Relaxed structures from a DFT study of a regular O atom near the interface of amorphous HfO2 on amorphous In2O3

They can include metastable forms and reference structures, such as a clean host or a free molecule. Learned potentials proposed many of the starting structures, and made any amorphous part.

A reaction's end (HHf40In52O158, charge +1), relaxed in r2SCAN:
251
Lattice="11 0 0 0 11 0 0 0 26.2338" pbc="T T T"
O 10.887 9.504 0.011
Hf 7.66 8.169 0.208
O 5.875 9.471 0.207
Hf 5.432 5.554 0.269
O 9.495 7.182 0.31
O 1.076 0.83 0.535
In 9.821 0.225 0.584
O 10.92 4.608 0.578
O 3.777 6.526 0.607
O 7.732 0.83 0.725
In 1.747 5.765 0.778
O 2.718 3.697 0.98
O 2.855 9.743 1.098
In 5.711 0.296 1.339
In 0.788 2.844 1.268
O 3.796 1.281 1.554
In 4.271 8.305 1.624
O 6.346 7.274 1.71
O 8.614 9.312 1.733
O 9.916 1.974 1.83
In 10.607 8.417 1.909
In 7.931 2.815 1.969
O 5.563 4.608 2.043
O 1.465 7.544 2.01
In 2.12 0.18 2.428
O 6.126 1.931 2.631
In 4.241 3.028 2.633
O 8.293 4.752 2.77
O 1.168 5.035 2.95
O 5.424 9.976 3.115
O 0.152 10.327 3.142
O 1.435 2.073 3.208
In 7.336 9.167 3.342
In 6.617 5.87 3.376
In 10.13 5.264 3.456
O 3.942 7.43 3.57
In 10.315 1.454 3.836
O 10.367 7.376 3.839
H 3.807 5.424 3.907
In 1.742 6.935 3.936
O 8.265 2.076 4.086
O 3.69 4.49 4.18
O 7.403 7.471 4.401
O 2.669 10.665 4.474
In 6.357 1.013 4.594
O 4.395 2.066 4.65
O 10.487 3.457 4.605
In 1.608 3.716 4.612
In 4.134 9.08 4.903
O 7.794 10.462 4.904
In 0.782 9.865 5.186
O 6.508 4.99 5.367
O 2.119 8.275 5.534
In 8.39 3.558 5.582
O 9.329 5.453 5.626
O 1.405 5.643 5.641
O 10.597 0.609 5.71
In 9.089 7.485 5.67
In 4.93 3.7 5.893
In 3.214 0.944 6.12
O 5.066 10.706 6.144
O 6.744 2.374 6.286
O 1.826 2.615 6.377
O 10.321 8.99 6.479
O 4.633 7.915 6.643
In 8.917 10.589 6.653
In 10.826 4.987 7.056
In 6.089 6.349 7.119
In 2.704 6.771 7.075
O 7.627 7.864 7.14
O 4.267 5.204 7.239
O 9.672 3.15 7.393
In 0.326 1.626 7.534
O 4.217 2.348 7.479
O 1.842 10.932 7.525
In 5.991 1.355 7.932
In 5.694 9.333 7.905
O 7.368 10.745 8.074
O 1.639 5.066 8.164
O 10.132 6.54 8.274
O 10.092 0.135 8.385
In 2.99 3.619 8.576
O 7.323 5.137 8.579
O 1.722 7.737 8.627
In 0.338 9.27 8.58
O 4.669 10.941 9.008
In 8.29 7.186 9.081
O 5.978 7.633 9.095
O 1.514 2.174 9.338
In 8.706 3.5 9.34
In 2.638 0.344 9.589
O 6.623 2.378 9.633
In 0.746 6.089 9.744
O 9.552 8.877 9.697
O 10.493 4.359 9.888
In 8.62 10.82 10.005
O 4.066 4.204 10.197
In 6.056 4.502 10.177
O 1.329 9.995 10.426
O 9.335 1.826 10.62
O 6.669 10.011 10.806
In 5.561 0.804 10.907
In 0.356 2.906 11.088
O 7.936 7.303 11.177
O 3.578 7.44 11.234
In 5.694 8.006 11.164
O 3.582 1.143 11.327
O 7.858 4.276 11.288
O 1.669 4.762 11.512
O 0.461 7.174 11.462
O 5.748 5.906 11.731
In 9.69 8.283 11.828
In 2.007 8.62 11.858
In 3.667 5.432 11.977
O 9.037 10.3 12.06
In 8.284 2.598 12.43
O 6.748 1.184 12.511
O 0.964 1.611 12.731
In 7.682 5.868 12.749
O 10.237 3.701 12.849
In 3.042 2.245 13.05
In 0.237 5.525 12.965
O 4.46 3.707 13.112
O 5.846 8.682 13.182
In 7.213 10.257 13.249
In 10.497 0.002 13.338
O 0.225 9.063 13.293
O 9.508 6.803 13.413
O 3.137 9.084 13.545
O 9.286 1.588 14.012
O 7.218 3.502 14.161
O 1.606 3.956 14.214
O 3.982 6.1 14.155
O 3.667 1.018 14.598
Hf 0.135 2.673 14.607
O 6.717 6.033 14.577
Hf 4.539 8.109 14.72
O 8.766 9.322 14.67
Hf 5.409 4.328 14.805
O 0.791 6.451 14.758
In 2.261 10.434 14.832
O 0.523 0.563 15.134
Hf 10.455 8.047 15.138
O 6.913 0.369 15.151
Hf 2.446 5.524 15.532
Hf 7.953 2.223 15.614
O 9.697 3.664 15.643
O 1.218 8.839 15.732
O 6.201 8.442 15.832
O 3.601 3.867 15.924
O 3.885 9.762 16.077
Hf 4.94 0.632 16.196
O 5.915 2.621 16.25
O 9.241 6.553 16.271
O 3.365 7.198 16.336
Hf 7.161 6.845 16.448
Hf 8.093 10.085 16.488
O 9.157 0.842 16.584
O 0.904 2.465 16.602
O 5.711 5.367 16.707
O 10.056 9.37 16.899
Hf 9.41 4.756 17.292
Hf 0.11 0.771 17.394
O 1.763 5.074 17.381
Hf 2.287 8.523 17.403
O 8.057 3.245 17.469
O 6.263 10.724 17.477
O 3.673 1.176 17.624
Hf 2.586 3.131 17.645
O 7.836 8.373 17.767
O 1.541 10.417 17.875
Hf 6.257 3.997 18.002
O 0.676 7.493 18.152
O 7.661 5.624 18.252
O 4.417 3.445 18.553
O 10.626 4.452 18.788
Hf 9.921 8.613 18.81
O 8.494 10.377 18.81
O 1.512 1.672 18.948
O 10.098 1.546 19.034
Hf 6.582 9.664 19.118
O 3.185 9.03 19.223
Hf 2.938 0.146 19.372
Hf 1.227 5.825 19.383
O 5.848 7.828 19.415
O 2.145 3.887 19.638
O 3.167 6.264 19.599
O 9.078 7.173 19.905
O 4.98 10.725 19.896
Hf 0.254 2.921 20.125
O 6.15 4.463 20.089
Hf 7.157 6.391 20.23
O 10.509 9.872 20.256
Hf 8.962 0.578 20.42
Hf 4.104 3.653 20.521
O 7.224 1.771 20.582
Hf 4.041 7.658 20.553
O 0.531 7.397 20.683
O 3.666 1.688 20.792
O 7.202 10.208 21.052
O 0.3 4.89 21.189
O 1.942 10.719 21.209
O 9.602 2.469 21.333
O 8.447 5.114 21.299
Hf 5.642 0.754 21.528
O 5.494 6.632 21.573
Hf 7.469 3.462 21.815
Hf 9.915 6.511 21.844
Hf 0.86 9.074 21.753
O 1.094 2.448 22.002
O 3.217 4.706 21.977
O 7.827 7.566 21.998
O 5.395 2.828 22.138
O 2.795 8.014 22.095
O 9.345 0.097 22.368
O 10.022 8.501 22.663
O 4.275 10.886 22.712
Hf 2.497 1.036 22.801
Hf 8.06 9.533 22.875
Hf 1.329 4.422 23.026
O 6.494 4.74 23.215
O 0.611 6.405 23.24
Hf 10.259 1.76 23.265
Hf 6.565 6.749 23.416
O 6.798 0.279 23.493
O 8.239 2.727 23.482
Hf 4.46 4.379 23.602
O 6.183 8.781 23.644
O 0.838 0.546 23.803
O 3.025 2.792 23.799
O 9.156 6.259 23.925
O 1.158 8.975 23.855
O 10.797 3.611 24.08
O 4.643 6.383 24.128
Hf 2.634 7.26 24.061
O 2.538 5.194 24.467
Hf 5.044 10.255 24.522
Hf 10.466 7.838 24.712
O 3.159 0.413 24.847
O 8.575 9.002 24.819
O 3.525 8.893 24.91
O 9.376 1.069 24.984
Hf 7.453 1.723 25.057
In 9.417 4.725 25.353
O 4.981 3.876 25.516
O 6.907 6.529 25.5
Hf 1.811 10.079 25.535
O 5.5 1.113 25.553
O 1.246 7.273 25.616
In 3.573 2.24 25.838
O 7.893 3.504 26.136

A reaction's end (HHf40In52O158, charge +1), relaxed in r2SCAN:
251
Lattice="11 0 0 0 11 0 0 0 26.2338" pbc="T T T"
O 10.91 9.47 0.038
Hf 7.726 8.173 0.231
O 5.847 9.499 0.244
Hf 5.455 5.534 0.267
O 9.521 7.164 0.303
O 1.077 0.812 0.539
O 10.93 4.577 0.49
In 9.8 0.188 0.588
O 3.81 6.533 0.596
O 7.713 0.857 0.717
In 1.734 5.739 0.782
O 2.69 3.699 0.993
O 2.83 9.693 1.115
In 0.747 2.841 1.317
In 5.717 0.375 1.367
In 4.366 8.344 1.511
O 3.773 1.299 1.579
O 6.494 7.345 1.74
O 8.695 9.372 1.69
O 9.898 1.933 1.831
In 7.94 2.854 2.004
In 10.718 8.369 1.961
O 5.519 4.707 2.071
O 1.535 7.373 2.22
In 2.147 0.135 2.452
O 6.078 2.078 2.595
In 4.169 3.135 2.662
O 1.058 4.873 2.905
O 8.201 4.697 3.079
O 1.351 1.937 3.22
O 0.23 10.188 3.152
O 5.632 10.175 3.196
In 7.477 9.138 3.336
In 6.477 5.986 3.444
O 4.29 7.567 3.511
In 10.128 5.31 3.558
O 9.967 7.407 3.735
In 10.263 1.329 3.846
In 2.414 6.507 3.899
O 8.239 1.939 4.019
O 3.444 4.59 4.212
In 6.332 0.986 4.509
O 2.727 10.536 4.503
O 4.279 2.111 4.58
O 10.387 3.382 4.583
In 1.525 3.549 4.569
O 7.154 7.581 4.599
In 4.369 9.146 4.931
O 7.926 10.42 4.901
In 0.894 9.619 5.144
In 8.315 3.571 5.406
O 6.422 5.054 5.383
O 2.322 7.995 5.494
O 1.127 5.47 5.591
O 10.725 0.469 5.676
In 9.003 7.492 5.668
In 4.788 3.801 5.784
O 9.267 5.451 5.769
In 3.215 0.952 6.082
O 6.671 2.459 6.134
O 5.143 10.899 6.06
H 1.738 5.336 6.339
O 1.795 2.606 6.418
O 10.417 8.868 6.483
In 9.013 10.533 6.62
O 4.812 8.151 6.794
In 6.159 6.378 7.087
O 4.257 5.368 7.206
O 9.593 2.978 7.343
In 10.626 4.883 7.282
In 3 7.092 7.331
O 7.699 7.892 7.301
O 4.217 2.447 7.411
In 0.332 1.538 7.496
O 1.907 10.889 7.505
In 5.973 1.343 7.729
O 7.458 10.828 8.023
O 1.669 5.146 8.053
In 5.946 9.292 8.262
O 10.156 0.027 8.389
O 10.235 6.613 8.397
In 2.933 3.606 8.531
O 7.397 5.078 8.543
In 0.281 9.154 8.618
O 1.827 7.793 8.823
O 4.66 10.967 8.889
In 8.331 7.051 9.17
O 5.945 7.369 9.167
O 1.517 2.137 9.328
In 8.639 3.323 9.272
In 2.62 0.276 9.532
O 6.604 2.33 9.515
O 10.502 4.256 9.643
In 0.829 6.036 9.779
O 9.528 8.822 9.773
In 8.64 10.759 9.976
O 4.052 4.192 10.144
In 6.05 4.503 10.094
O 6.608 9.83 10.422
O 1.284 9.992 10.465
O 9.345 1.736 10.618
In 5.594 0.705 10.735
In 0.324 2.893 11.025
O 7.854 4.182 11.213
O 7.924 7.204 11.242
In 5.708 7.858 11.219
O 3.625 0.998 11.268
O 3.572 7.36 11.289
O 1.627 4.723 11.447
O 0.452 7.134 11.489
O 5.752 5.769 11.785
In 1.998 8.589 11.843
In 9.662 8.229 11.88
In 3.652 5.343 11.966
O 8.946 10.241 12.079
O 6.74 1.022 12.379
In 8.231 2.508 12.379
O 0.977 1.626 12.695
O 10.205 3.684 12.768
In 7.721 5.702 12.772
In 3.093 2.086 12.947
In 0.235 5.499 12.998
O 4.371 3.65 13.125
O 5.806 8.712 13.15
In 10.507 0.018 13.237
O 0.173 9.062 13.306
O 9.499 6.745 13.447
In 7.211 10.216 13.37
O 3.088 9.072 13.548
O 9.266 1.569 13.971
O 7.171 3.466 14.072
O 1.505 4.037 14.229
O 3.995 6.071 14.174
O 3.66 0.987 14.59
Hf 0.116 2.668 14.582
O 6.758 5.981 14.589
Hf 4.49 8.102 14.722
O 8.714 9.269 14.739
Hf 5.364 4.329 14.795
O 0.803 6.512 14.751
In 2.228 10.429 14.844
O 0.494 0.563 15.083
O 6.902 0.392 15.157
Hf 10.449 8.054 15.16
Hf 2.417 5.53 15.539
Hf 7.94 2.252 15.587
O 9.665 3.675 15.6
O 6.147 8.417 15.812
O 1.195 8.857 15.762
O 3.565 3.865 15.916
O 3.863 9.767 16.082
Hf 4.917 0.633 16.205
O 5.9 2.644 16.219
O 9.257 6.569 16.293
O 3.334 7.212 16.326
Hf 7.154 6.853 16.431
Hf 8.097 10.122 16.53
O 9.14 0.888 16.572
O 0.881 2.454 16.577
O 5.681 5.384 16.696
O 10.071 9.458 16.94
Hf 9.402 4.761 17.281
Hf 0.088 0.762 17.394
O 8.033 3.264 17.441
O 1.729 5.079 17.379
Hf 2.278 8.534 17.426
O 6.243 10.724 17.474
O 3.663 1.192 17.622
Hf 2.559 3.135 17.645
O 7.83 8.391 17.75
O 1.551 10.433 17.877
Hf 6.236 4.02 17.99
O 7.649 5.636 18.236
O 0.658 7.509 18.162
O 4.395 3.465 18.541
O 10.603 4.455 18.788
Hf 9.917 8.627 18.825
O 8.466 10.397 18.817
O 1.498 1.684 18.939
O 10.089 1.544 19.034
Hf 6.56 9.674 19.131
O 3.184 9.043 19.236
Hf 2.927 0.158 19.385
Hf 1.205 5.833 19.392
O 5.838 7.837 19.411
O 2.128 3.898 19.636
O 3.144 6.284 19.588
O 9.066 7.183 19.905
O 4.973 10.747 19.895
Hf 0.241 2.926 20.13
O 6.136 4.474 20.077
Hf 7.148 6.4 20.23
O 10.498 9.882 20.264
Hf 8.945 0.592 20.43
Hf 4.096 3.661 20.517
O 7.214 1.786 20.591
Hf 4.031 7.657 20.564
O 0.523 7.408 20.694
O 3.657 1.7 20.793
O 7.188 10.22 21.06
O 0.29 4.904 21.19
O 1.936 10.726 21.21
O 9.59 2.476 21.335
O 8.433 5.126 21.301
Hf 5.635 0.765 21.541
O 5.493 6.641 21.569
Hf 7.461 3.473 21.829
Hf 0.859 9.081 21.77
Hf 9.899 6.526 21.857
O 1.091 2.454 21.993
O 3.212 4.714 21.97
O 7.82 7.583 21.998
O 5.385 2.841 22.139
O 2.789 8.016 22.106
O 9.331 0.108 22.371
O 10.023 8.512 22.669
O 4.268 10.893 22.716
Hf 2.489 1.046 22.812
Hf 8.057 9.544 22.889
Hf 1.324 4.431 23.027
O 6.485 4.751 23.225
Hf 10.249 1.762 23.274
O 0.595 6.413 23.267
Hf 6.566 6.762 23.427
O 6.792 0.299 23.501
O 8.234 2.753 23.5
Hf 4.448 4.387 23.605
O 6.191 8.798 23.663
O 0.825 0.546 23.793
O 3.007 2.803 23.807
O 9.13 6.274 23.914
O 1.165 8.976 23.872
O 10.78 3.621 24.041
O 4.638 6.395 24.107
Hf 2.644 7.271 24.085
O 2.537 5.204 24.465
Hf 5.044 10.279 24.535
Hf 10.48 7.84 24.724
O 3.151 0.418 24.85
O 8.605 9.026 24.823
O 3.54 8.901 24.927
O 9.367 1.084 24.997
Hf 7.441 1.75 25.082
In 9.405 4.723 25.322
O 5.485 1.135 25.55
O 4.961 3.879 25.52
O 6.899 6.561 25.505
Hf 1.808 10.084 25.562
O 1.269 7.29 25.662
In 3.545 2.238 25.864
O 7.868 3.552 26.166

A reaction's end (HHf40In52O158, charge +1), relaxed in HSE06:
251
Lattice="11 0 0 0 11 0 0 0 26.2338" pbc="T T T"
O 10.88 9.513 0.029
Hf 7.653 8.154 0.228
O 5.861 9.464 0.212
Hf 5.414 5.574 0.294
O 9.484 7.203 0.34
O 1.074 0.838 0.548
In 9.836 0.241 0.583
O 10.947 4.577 0.555
O 3.755 6.531 0.638
O 7.747 0.815 0.723
In 1.731 5.766 0.799
O 2.725 3.682 0.992
O 2.835 9.742 1.11
In 5.722 0.287 1.342
In 0.801 2.838 1.281
O 3.811 1.279 1.569
In 4.257 8.314 1.642
O 6.323 7.227 1.693
O 8.584 9.295 1.765
O 9.921 1.964 1.851
In 10.582 8.421 1.919
In 7.948 2.807 1.972
O 1.419 7.53 2.014
O 5.569 4.599 2.058
In 2.116 0.183 2.432
O 6.155 1.907 2.637
In 4.268 3.018 2.636
O 8.315 4.742 2.765
O 1.152 5.037 2.961
O 5.406 9.936 3.082
O 1.427 2.072 3.215
O 0.152 10.328 3.151
In 6.651 5.857 3.37
In 7.32 9.194 3.371
In 10.13 5.263 3.483
O 3.894 7.465 3.577
O 10.362 7.365 3.849
In 10.323 1.479 3.855
H 3.787 5.405 3.896
In 1.725 6.947 3.935
O 8.277 2.109 4.115
O 3.681 4.477 4.172
O 7.424 7.474 4.368
O 2.652 10.682 4.487
In 6.374 1.057 4.617
O 10.5 3.469 4.629
In 1.611 3.722 4.609
O 4.425 2.085 4.658
In 4.101 9.095 4.911
O 7.769 10.491 4.916
In 0.763 9.872 5.176
O 6.501 5.011 5.37
O 2.089 8.286 5.53
In 8.396 3.569 5.614
O 9.328 5.455 5.632
O 1.411 5.65 5.641
O 10.588 0.612 5.714
In 9.082 7.483 5.659
In 4.93 3.728 5.893
In 3.219 0.961 6.12
O 5.043 10.716 6.133
O 6.745 2.404 6.306
O 1.82 2.604 6.357
O 10.296 9 6.462
O 4.618 7.946 6.65
In 8.916 10.598 6.654
In 10.834 5 7.045
In 6.07 6.374 7.133
In 2.692 6.788 7.066
O 7.631 7.833 7.127
O 4.259 5.238 7.219
O 9.688 3.174 7.416
In 0.334 1.63 7.535
O 4.216 2.384 7.472
O 1.849 10.962 7.545
In 5.986 1.387 7.942
In 5.673 9.37 7.903
O 7.357 10.768 8.046
O 1.632 5.067 8.167
O 10.114 6.505 8.287
O 10.093 0.144 8.379
In 2.99 3.638 8.585
O 7.313 5.145 8.603
O 1.683 7.735 8.598
In 0.351 9.303 8.587
O 4.667 10.974 8.995
In 8.292 7.202 9.067
O 5.983 7.678 9.08
O 1.521 2.193 9.343
In 8.722 3.53 9.362
In 2.648 0.373 9.594
O 6.608 2.384 9.646
In 0.727 6.096 9.735
O 9.564 8.889 9.685
O 10.493 4.372 9.938
In 8.62 10.823 10.004
O 4.074 4.242 10.179
In 6.062 4.497 10.188
O 1.373 9.995 10.411
O 9.324 1.837 10.614
O 6.679 10.025 10.756
In 5.579 0.802 10.906
In 0.368 2.923 11.103
In 5.701 8.017 11.149
O 7.95 7.316 11.156
O 3.593 7.454 11.242
O 3.611 1.157 11.319
O 7.851 4.271 11.31
O 0.471 7.188 11.448
O 1.677 4.783 11.523
O 5.757 5.922 11.712
In 9.701 8.289 11.813
In 2.014 8.621 11.847
In 3.675 5.445 11.967
O 9.042 10.295 12.058
In 8.287 2.591 12.436
O 6.774 1.158 12.5
O 0.983 1.623 12.721
In 7.686 5.892 12.724
O 10.249 3.706 12.857
In 3.064 2.232 13.047
In 0.243 5.532 12.958
O 4.447 3.717 13.103
O 5.84 8.713 13.154
In 10.499 0.005 13.337
O 0.217 9.074 13.282
In 7.228 10.253 13.262
O 9.514 6.806 13.384
O 3.122 9.106 13.529
O 9.299 1.585 14.005
O 3.985 6.108 14.145
O 7.204 3.451 14.164
O 1.603 3.966 14.223
O 3.671 1.017 14.599
Hf 0.141 2.678 14.599
O 6.746 5.991 14.556
O 0.792 6.457 14.744
Hf 4.521 8.118 14.701
O 8.762 9.315 14.67
Hf 5.42 4.317 14.795
In 2.265 10.44 14.832
O 0.537 0.57 15.118
Hf 10.456 8.045 15.127
O 6.923 0.359 15.158
Hf 2.45 5.522 15.519
Hf 7.962 2.211 15.619
O 9.694 3.642 15.652
O 1.211 8.854 15.725
O 6.186 8.408 15.797
O 3.614 3.874 15.92
O 3.884 9.765 16.063
Hf 4.947 0.627 16.2
O 5.922 2.608 16.261
O 9.236 6.533 16.261
O 3.35 7.212 16.31
Hf 7.162 6.833 16.431
Hf 8.104 10.075 16.493
O 9.172 0.826 16.584
O 0.916 2.466 16.594
O 5.726 5.353 16.685
O 10.042 9.323 16.898
Hf 9.404 4.746 17.29
Hf 0.123 0.785 17.394
O 1.777 5.073 17.373
Hf 2.278 8.528 17.393
O 8.054 3.238 17.47
O 6.268 10.707 17.473
O 3.678 1.167 17.624
Hf 2.596 3.136 17.639
O 7.81 8.364 17.755
O 1.533 10.417 17.88
Hf 6.257 3.992 17.995
O 0.678 7.489 18.148
O 7.654 5.616 18.247
O 4.422 3.439 18.555
O 10.633 4.447 18.775
Hf 9.924 8.6 18.823
O 8.5 10.355 18.812
O 1.522 1.677 18.938
O 10.112 1.532 19.038
Hf 6.585 9.652 19.116
O 3.193 9.037 19.203
Hf 2.941 0.144 19.373
Hf 1.227 5.821 19.372
O 5.848 7.825 19.429
O 2.152 3.888 19.629
O 3.153 6.286 19.595
O 9.048 7.184 19.915
O 4.988 10.71 19.906
Hf 0.261 2.917 20.121
O 6.15 4.452 20.088
Hf 7.147 6.382 20.244
O 10.507 9.866 20.264
Hf 8.973 0.56 20.425
Hf 4.113 3.634 20.523
Hf 4.031 7.67 20.549
O 7.235 1.76 20.604
O 0.497 7.399 20.666
O 3.674 1.673 20.793
O 7.213 10.197 21.052
O 0.3 4.88 21.175
O 1.944 10.707 21.212
O 9.623 2.438 21.333
O 8.447 5.103 21.298
Hf 5.655 0.738 21.535
O 5.475 6.637 21.569
Hf 7.458 3.459 21.825
Hf 0.851 9.064 21.762
Hf 9.912 6.503 21.852
O 1.109 2.442 21.994
O 3.224 4.684 21.97
O 7.822 7.534 22.032
O 5.399 2.817 22.134
O 2.775 8.022 22.086
O 9.345 0.078 22.374
O 10.013 8.481 22.673
O 4.28 10.896 22.725
Hf 2.509 1.035 22.799
Hf 8.055 9.519 22.884
Hf 1.336 4.416 23.005
O 6.476 4.748 23.203
O 0.646 6.406 23.197
Hf 10.268 1.742 23.259
Hf 6.509 6.76 23.422
O 6.799 0.269 23.502
O 8.242 2.72 23.484
Hf 4.447 4.374 23.614
O 6.163 8.79 23.629
O 0.852 0.537 23.797
O 3.04 2.78 23.807
O 1.135 8.964 23.872
O 9.226 6.225 23.961
O 10.811 3.589 24.058
O 4.61 6.387 24.129
Hf 2.6 7.253 24.056
O 2.537 5.183 24.443
Hf 5.031 10.251 24.535
Hf 10.45 7.828 24.73
O 8.556 8.973 24.822
O 3.163 0.419 24.865
O 3.497 8.9 24.904
O 9.388 1.061 24.982
Hf 7.465 1.704 25.06
In 9.449 4.665 25.336
O 4.981 3.889 25.527
O 6.881 6.534 25.491
Hf 1.804 10.089 25.537
O 5.509 1.108 25.566
O 1.222 7.232 25.611
In 3.592 2.242 25.849
O 7.931 3.474 26.142

A reaction's end (HHf40In52O158, charge +1), relaxed in HSE06:
251
Lattice="11 0 0 0 11 0 0 0 26.2338" pbc="T T T"
O 10.896 9.468 0.056
Hf 5.481 5.551 0.322
O 9.513 7.169 0.342
Hf 7.721 8.128 0.257
O 5.795 9.476 0.291
O 1.054 0.82 0.549
O 10.948 4.532 0.465
In 9.799 0.184 0.599
O 3.798 6.5 0.587
O 7.719 0.822 0.718
In 1.727 5.703 0.767
O 2.69 3.672 1.004
O 2.776 9.706 1.109
In 0.744 2.828 1.335
In 5.719 0.366 1.382
In 4.279 8.331 1.454
O 3.778 1.294 1.595
O 6.456 7.205 1.661
O 8.669 9.339 1.718
O 9.894 1.908 1.863
In 7.951 2.843 2.013
In 10.726 8.351 1.963
O 5.524 4.686 2.111
O 1.533 7.328 2.193
In 2.128 0.144 2.45
O 6.096 2.068 2.59
In 4.179 3.132 2.663
O 1.04 4.846 2.902
O 8.243 4.696 3.049
O 1.34 1.937 3.232
O 0.239 10.163 3.152
O 5.67 10.237 3.247
In 6.557 5.968 3.427
In 7.504 9.232 3.385
O 4.245 7.672 3.468
In 10.144 5.305 3.579
O 10.053 7.39 3.767
In 10.265 1.367 3.881
In 2.424 6.529 3.882
O 8.243 1.98 4.045
O 3.431 4.623 4.204
In 6.332 1.039 4.527
O 7.236 7.591 4.518
O 2.712 10.573 4.517
O 4.29 2.17 4.588
O 10.401 3.392 4.625
In 1.537 3.564 4.565
In 4.358 9.209 4.903
O 7.929 10.479 4.946
In 0.883 9.624 5.127
In 8.331 3.577 5.445
O 6.416 5.103 5.385
O 2.308 8.014 5.465
O 1.148 5.474 5.606
O 10.725 0.471 5.682
In 9.032 7.488 5.66
In 4.779 3.863 5.779
O 9.27 5.451 5.766
In 3.218 0.991 6.081
O 6.67 2.506 6.146
O 5.13 10.96 6.058
O 1.788 2.594 6.395
H 1.752 5.329 6.355
O 10.419 8.884 6.484
In 9.029 10.537 6.643
O 4.816 8.217 6.761
In 6.148 6.417 7.096
O 4.245 5.447 7.175
In 10.641 4.887 7.265
In 3.006 7.154 7.289
O 7.711 7.878 7.266
O 4.219 2.513 7.404
O 9.611 3.005 7.378
In 0.347 1.544 7.499
O 1.926 10.928 7.529
In 5.97 1.39 7.728
O 7.458 10.857 8.015
O 1.648 5.11 8.066
In 5.941 9.349 8.244
O 10.167 0.046 8.395
O 10.211 6.573 8.401
In 2.929 3.612 8.562
O 7.38 5.104 8.575
In 0.309 9.197 8.63
O 1.794 7.776 8.764
O 4.676 0.015 8.884
In 8.332 7.077 9.148
O 5.947 7.446 9.139
O 1.523 2.15 9.341
In 8.655 3.354 9.303
In 2.642 0.308 9.539
O 6.609 2.353 9.515
O 10.499 4.261 9.704
In 0.812 6.035 9.767
O 9.548 8.84 9.755
In 8.644 10.769 9.982
O 4.065 4.223 10.135
In 6.059 4.496 10.108
O 6.619 9.867 10.404
O 1.346 9.983 10.443
O 9.329 1.746 10.623
In 5.618 0.727 10.732
In 0.333 2.904 11.048
O 7.845 4.184 11.249
O 7.931 7.232 11.213
In 5.707 7.881 11.196
O 3.657 1.028 11.257
O 3.582 7.375 11.29
O 1.634 4.747 11.454
O 0.461 7.147 11.469
O 5.756 5.798 11.755
In 2.004 8.586 11.839
In 9.676 8.237 11.86
In 3.66 5.359 11.956
O 8.958 10.237 12.078
O 6.764 1.014 12.371
In 8.235 2.511 12.397
O 0.997 1.63 12.695
In 7.714 5.748 12.742
O 10.221 3.684 12.783
In 3.115 2.074 12.947
In 0.239 5.506 12.991
O 4.356 3.662 13.114
O 5.804 8.729 13.122
In 10.498 0.013 13.26
O 0.167 9.068 13.294
O 9.503 6.748 13.411
In 7.216 10.214 13.366
O 3.079 9.093 13.532
O 9.276 1.566 13.973
O 7.149 3.408 14.09
O 1.494 4.053 14.241
O 3.995 6.074 14.164
O 3.667 0.985 14.59
Hf 0.12 2.671 14.578
O 6.776 5.938 14.568
O 0.802 6.518 14.738
Hf 4.475 8.105 14.703
O 8.716 9.268 14.73
Hf 5.371 4.312 14.789
In 2.235 10.434 14.842
O 0.509 0.567 15.076
O 6.908 0.373 15.16
Hf 10.448 8.051 15.152
Hf 2.418 5.527 15.528
Hf 7.942 2.232 15.599
O 9.658 3.649 15.612
O 6.138 8.382 15.773
O 1.188 8.873 15.752
O 3.573 3.868 15.913
O 3.861 9.765 16.07
Hf 4.923 0.624 16.211
O 5.901 2.623 16.238
O 9.245 6.545 16.278
O 3.319 7.223 16.302
Hf 7.151 6.837 16.416
Hf 8.105 10.103 16.53
O 9.152 0.863 16.577
O 0.89 2.454 16.576
O 5.693 5.364 16.676
O 10.053 9.4 16.939
Hf 9.392 4.747 17.28
Hf 0.097 0.775 17.398
O 8.028 3.252 17.447
O 1.741 5.074 17.372
Hf 2.268 8.538 17.412
O 6.249 10.708 17.472
O 3.662 1.179 17.623
Hf 2.566 3.137 17.642
O 7.801 8.378 17.736
O 1.533 10.428 17.889
Hf 6.232 4.008 17.985
O 7.639 5.624 18.23
O 0.66 7.5 18.15
O 4.397 3.452 18.548
O 10.607 4.447 18.775
Hf 9.923 8.612 18.842
O 8.475 10.37 18.823
O 1.505 1.687 18.933
O 10.098 1.531 19.042
Hf 6.564 9.662 19.13
O 3.19 9.052 19.21
Hf 2.928 0.154 19.388
Hf 1.203 5.825 19.378
O 5.834 7.835 19.417
O 2.134 3.898 19.631
O 3.126 6.306 19.578
O 9.03 7.194 19.916
O 4.979 10.73 19.91
Hf 0.245 2.921 20.129
O 6.136 4.457 20.076
Hf 7.136 6.387 20.238
O 10.496 9.879 20.274
Hf 8.956 0.57 20.44
Hf 4.104 3.641 20.524
Hf 4.016 7.672 20.549
O 7.225 1.772 20.619
O 0.48 7.411 20.666
O 3.662 1.682 20.799
O 7.197 10.206 21.066
O 0.286 4.891 21.176
O 1.935 10.713 21.216
O 9.611 2.441 21.343
O 8.43 5.113 21.299
O 5.47 6.644 21.544
Hf 5.649 0.747 21.55
Hf 7.447 3.47 21.845
Hf 0.847 9.068 21.775
Hf 9.896 6.513 21.862
O 1.106 2.445 21.988
O 3.217 4.69 21.969
O 7.808 7.55 22.035
O 5.388 2.826 22.14
O 2.766 8.032 22.087
O 9.33 0.084 22.384
O 10.011 8.488 22.677
O 4.272 10.901 22.735
Hf 2.501 1.047 22.807
Hf 8.05 9.525 22.904
Hf 1.332 4.422 23.005
O 6.459 4.762 23.207
O 0.651 6.421 23.207
Hf 10.255 1.741 23.275
Hf 6.481 6.78 23.415
O 6.792 0.289 23.517
O 8.237 2.748 23.511
Hf 4.432 4.383 23.627
O 6.163 8.813 23.655
O 0.841 0.537 23.797
O 3.022 2.792 23.816
O 9.233 6.228 23.948
O 1.133 8.966 23.884
O 10.796 3.596 24.021
O 4.578 6.412 24.06
Hf 2.599 7.263 24.07
O 2.526 5.187 24.456
Hf 5.022 10.276 24.553
Hf 10.464 7.82 24.738
O 8.579 8.979 24.831
O 3.155 0.433 24.867
O 3.497 8.909 24.929
O 9.377 1.069 25.002
Hf 7.452 1.723 25.089
In 9.43 4.652 25.304
O 4.971 3.897 25.538
O 6.883 6.555 25.458
Hf 1.778 10.116 25.544
O 5.493 1.122 25.57
O 1.234 7.236 25.652
In 3.571 2.244 25.877
O 7.899 3.517 26.179
